Relaxed structures: R-3m NaScO2(0001) on F-43m AlAs(110)

8 cells of NaScO2(0001) on 3 of AlAs(110), with [1-100] along [001]; the film is strained by +3.7% and −4.7% in the plane and +0.5% along its normal. The learned potential PET-MAD placed the film on the substrate, for up to three pairs of terminations. DFT then relaxed up to 6 Å on each side of the interface, with the rest of the substrate held and the rest of the film rigid, and the same atoms of each slab alone.

The interface (27 Al, 27 As, 32 Na, 64 O and 32 Sc atoms), relaxed in r2SCAN+rVV10:
182
Lattice="0 5.6672 0 -12.0219 0 0 0 0 53.76" pbc="T T F"
As -10.022 4.08 6.828
As -6.015 4.08 6.828
As -2.008 4.08 6.828
Al -8.018 5.238 7.507
Al -4.011 5.238 7.507
Al -0.003 5.238 7.507
Al -10.018 2.849 8.95
Al -6.01 2.849 8.95
Al -2.003 2.849 8.95
As -8.015 1.425 9.063
As -4.008 1.425 9.063
As -0.001 1.425 9.063
As -10.017 4.222 11.027
As -6.01 4.222 11.027
As -2.003 4.222 11.027
Al -12.02 5.653 11.066
Al -8.013 5.653 11.066
Al -4.006 5.653 11.066
As -8.015 1.417 13.049
As -4.007 1.417 13.049
As 0 1.417 13.049
Al -10.018 2.834 13.049
Al -6.011 2.834 13.049
Al -2.004 2.834 13.049
Al -8.015 0 15.053
Al -4.007 0 15.053
Al 0 0 15.053
As -10.018 4.25 15.053
As -6.011 4.25 15.053
As -2.004 4.25 15.053
As -8.015 1.417 17.056
As -4.007 1.417 17.056
As 0 1.417 17.056
Al -10.018 2.834 17.056
Al -6.011 2.834 17.056
Al -2.004 2.834 17.056
Al -8.013 5.659 19.042
Al -4.007 5.658 19.041
Al -0.002 5.658 19.043
As -10.019 4.24 19.072
As -6.01 4.239 19.076
As -2.005 4.239 19.077
As -0.006 1.449 21.039
As -8.011 1.451 21.037
As -4.007 1.451 21.036
Al -10.02 2.872 21.124
Al -6.009 2.88 21.135
Al -2.005 2.881 21.137
Al -8.007 5.282 22.589
Al -4.007 5.29 22.594
Al -0.011 5.281 22.593
As -10.02 4.14 23.227
As -6.001 4.133 23.256
As -2.015 4.131 23.263
Na -9.944 3.145 25.935
Na -6.952 3.159 25.904
Na -3.936 3.181 25.857
Na -0.918 3.162 25.895
O -11.449 2.175 27.241
O -8.443 2.174 27.244
O -5.437 2.181 27.224
O -2.433 2.181 27.221
O -9.945 4.908 27.325
O -6.948 4.909 27.311
O -3.936 4.911 27.292
O -0.922 4.91 27.306
Sc -3.935 1.121 28.241
Sc -9.946 1.114 28.272
Sc -6.938 1.117 28.259
Sc -0.932 1.118 28.255
Sc -11.45 4.007 28.438
Sc -8.442 4.007 28.442
Sc -5.436 4.007 28.418
Sc -2.433 4.007 28.415
O -5.433 0.238 29.442
O -2.436 0.238 29.439
O -11.454 0.239 29.456
O -8.44 0.239 29.459
O -9.947 3.033 29.51
O -6.934 3.034 29.502
O -3.934 3.036 29.492
O -0.936 3.034 29.5
Na -11.452 2.095 31.034
Na -8.441 2.095 31.035
Na -5.434 2.095 31.028
Na -2.435 2.095 31.026
Na -9.947 4.97 31.066
Na -6.936 4.97 31.061
Na -3.934 4.969 31.054
Na -0.935 4.969 31.059
O -9.946 1.194 32.636
O -6.941 1.194 32.636
O -3.935 1.194 32.636
O -0.93 1.194 32.636
O -11.449 4.028 32.636
O -8.443 4.028 32.636
O -5.438 4.028 32.636
O -2.432 4.028 32.636
Sc -11.449 0.243 33.755
Sc -8.443 0.243 33.755
Sc -5.438 0.243 33.755
Sc -2.433 0.243 33.755
Sc -9.946 3.077 33.755
Sc -6.941 3.077 33.755
Sc -3.935 3.077 33.755
Sc -0.93 3.077 33.755
O -11.449 2.126 34.873
O -8.444 2.126 34.873
O -5.438 2.126 34.873
O -2.433 2.126 34.873
O -9.946 4.959 34.873
O -6.941 4.959 34.873
O -3.935 4.959 34.873
O -0.93 4.959 34.873
Na -9.946 1.188 36.445
Na -6.941 1.188 36.445
Na -3.935 1.188 36.445
Na -0.93 1.188 36.445
Na -11.449 4.021 36.445
Na -8.443 4.021 36.445
Na -5.438 4.021 36.445
Na -2.432 4.021 36.445
O -11.449 0.25 38.017
O -8.443 0.25 38.017
O -5.438 0.25 38.017
O -2.432 0.25 38.017
O -9.946 3.083 38.017
O -6.941 3.083 38.017
O -3.935 3.083 38.017
O -0.93 3.083 38.017
Sc -11.449 2.132 39.135
Sc -8.443 2.132 39.135
Sc -5.438 2.132 39.135
Sc -2.433 2.132 39.135
Sc -9.946 4.966 39.135
Sc -6.941 4.966 39.135
Sc -3.935 4.966 39.135
Sc -0.93 4.966 39.135
O -9.946 1.181 40.253
O -6.941 1.181 40.253
O -3.935 1.181 40.253
O -0.93 1.181 40.253
O -11.449 4.015 40.253
O -8.444 4.015 40.253
O -5.438 4.015 40.253
O -2.433 4.015 40.253
Na -11.449 0.244 41.819
Na -8.444 0.244 41.819
Na -5.439 0.244 41.819
Na -2.433 0.244 41.819
Na -9.947 3.115 41.854
Na -6.942 3.115 41.854
Na -3.936 3.115 41.854
Na -0.931 3.115 41.854
O -11.448 2.178 43.366
O -8.443 2.178 43.366
O -5.437 2.178 43.366
O -2.432 2.178 43.366
O -9.945 4.971 43.405
O -6.939 4.971 43.405
O -3.934 4.971 43.405
O -0.928 4.971 43.405
Sc -9.945 1.193 44.418
Sc -6.939 1.193 44.418
Sc -3.934 1.193 44.418
Sc -0.929 1.193 44.418
Sc -11.448 4.089 44.602
Sc -8.442 4.089 44.602
Sc -5.437 4.089 44.602
Sc -2.431 4.089 44.602
O -11.448 0.296 45.546
O -8.443 0.296 45.546
O -5.437 0.296 45.546
O -2.432 0.296 45.546
O -9.944 3.035 45.633
O -6.938 3.035 45.633
O -3.933 3.035 45.633
O -0.927 3.035 45.633
Na -11.445 2.028 46.932
Na -8.439 2.028 46.932
Na -5.434 2.028 46.932
Na -2.429 2.028 46.932

The strained slab of R-3m NaScO2(0001) alone (32 Na, 64 O and 32 Sc atoms), relaxed in r2SCAN+rVV10:
128
Lattice="0 5.6672 0 -12.0219 0 0 0 0 34.56" pbc="T T F"
Na -9.944 3.21 6.803
Na -6.939 3.21 6.803
Na -3.934 3.21 6.803
Na -0.928 3.21 6.803
O -11.448 2.207 8.053
O -8.442 2.207 8.053
O -5.437 2.207 8.053
O -2.431 2.207 8.053
O -9.945 4.945 8.146
O -6.939 4.945 8.146
O -3.934 4.945 8.146
O -0.928 4.945 8.146
Sc -9.945 1.15 9.101
Sc -6.939 1.15 9.101
Sc -3.934 1.15 9.101
Sc -0.928 1.15 9.101
Sc -11.448 4.049 9.286
Sc -8.442 4.049 9.287
Sc -5.437 4.049 9.287
Sc -2.431 4.049 9.286
O -11.448 0.273 10.288
O -8.442 0.273 10.288
O -5.437 0.273 10.288
O -2.431 0.273 10.288
O -9.945 3.063 10.332
O -6.939 3.063 10.332
O -3.934 3.063 10.332
O -0.928 3.063 10.331
Na -11.448 2.134 11.872
Na -8.443 2.134 11.872
Na -5.437 2.134 11.872
Na -2.432 2.133 11.872
Na -9.945 5.009 11.909
Na -6.94 5.009 11.909
Na -3.934 5.009 11.909
Na -0.929 5.009 11.908
O -9.946 1.229 13.473
O -6.94 1.229 13.473
O -3.935 1.229 13.473
O -0.929 1.229 13.473
O -11.448 4.063 13.473
O -8.443 4.063 13.473
O -5.437 4.063 13.473
O -2.432 4.063 13.473
Sc -11.448 0.278 14.591
Sc -8.443 0.278 14.591
Sc -5.438 0.278 14.591
Sc -2.432 0.278 14.591
Sc -9.946 3.112 14.591
Sc -6.94 3.112 14.591
Sc -3.935 3.112 14.591
Sc -0.929 3.112 14.591
O -11.449 2.161 15.71
O -8.443 2.161 15.71
O -5.438 2.161 15.71
O -2.432 2.161 15.71
O -9.946 4.994 15.71
O -6.94 4.994 15.71
O -3.935 4.994 15.71
O -0.929 4.994 15.71
Na -9.946 1.223 17.282
Na -6.94 1.223 17.282
Na -3.935 1.223 17.282
Na -0.929 1.223 17.282
Na -11.448 4.056 17.282
Na -8.443 4.056 17.282
Na -5.437 4.056 17.282
Na -2.432 4.056 17.282
O -11.448 0.285 18.854
O -8.443 0.285 18.854
O -5.437 0.285 18.854
O -2.432 0.285 18.854
O -9.946 3.118 18.854
O -6.94 3.118 18.854
O -3.935 3.118 18.854
O -0.929 3.118 18.854
Sc -11.448 2.167 19.972
Sc -8.443 2.167 19.972
Sc -5.438 2.167 19.972
Sc -2.432 2.167 19.972
Sc -9.946 5.001 19.972
Sc -6.94 5.001 19.972
Sc -3.935 5.001 19.972
Sc -0.929 5.001 19.972
O -9.946 1.216 21.09
O -6.94 1.216 21.09
O -3.935 1.216 21.09
O -0.929 1.216 21.09
O -11.449 4.05 21.09
O -8.443 4.05 21.09
O -5.438 4.05 21.09
O -2.432 4.05 21.09
Na -11.449 0.279 22.656
Na -8.444 0.279 22.656
Na -5.438 0.279 22.656
Na -2.433 0.279 22.656
Na -9.947 3.15 22.691
Na -6.941 3.15 22.691
Na -3.936 3.15 22.691
Na -0.93 3.15 22.691
O -11.448 2.213 24.203
O -8.442 2.213 24.203
O -5.437 2.213 24.203
O -2.431 2.213 24.203
O -9.944 5.006 24.242
O -6.939 5.006 24.242
O -3.933 5.006 24.242
O -0.928 5.006 24.242
Sc -9.945 1.228 25.255
Sc -6.939 1.228 25.255
Sc -3.934 1.228 25.255
Sc -0.928 1.228 25.255
Sc -11.447 4.124 25.438
Sc -8.442 4.124 25.438
Sc -5.436 4.124 25.438
Sc -2.431 4.124 25.438
O -11.448 0.331 26.383
O -8.442 0.331 26.383
O -5.437 0.331 26.383
O -2.431 0.331 26.383
O -9.943 3.07 26.47
O -6.938 3.07 26.47
O -3.933 3.07 26.47
O -0.927 3.07 26.47
Na -11.444 2.063 27.769
Na -8.439 2.063 27.769
Na -5.434 2.063 27.769
Na -2.428 2.063 27.769
